Relaxed structures: CaMoS2Cl

In CaMoS2Cl, every S atom was replaced by Se or Te. Each began in the structure of CaMoS2Cl, and the atoms and the lattice relaxed within its symmetry.

CaMoS2Cl (I-4m2), relaxed in LDA (Quantum ESPRESSO):
{"group": "I-4m2", "cell": {"a": 3.816, "c": 15.559}, "sites": [["Ca", "2d", 0, 0.5, 0.75], ["Cl", "2c", 0, 0.5, 0.25], ["Mo", "2b", 0, 0, 0.5], ["S", "4f", 0, 0.5, 0.5776]]}

CaMoSe2Cl (I-4m2), held on the lattice of CaMoS2Cl, relaxed in LDA (Quantum ESPRESSO):
{"group": "I-4m2", "cell": {"a": 3.816, "c": 15.56}, "sites": [["Ca", "2d", 0, 0.5, 0.75], ["Cl", "2c", 0, 0.5, 0.25], ["Mo", "2b", 0, 0, 0.5], ["Se", "4f", 0, 0.5, 0.5835]]}
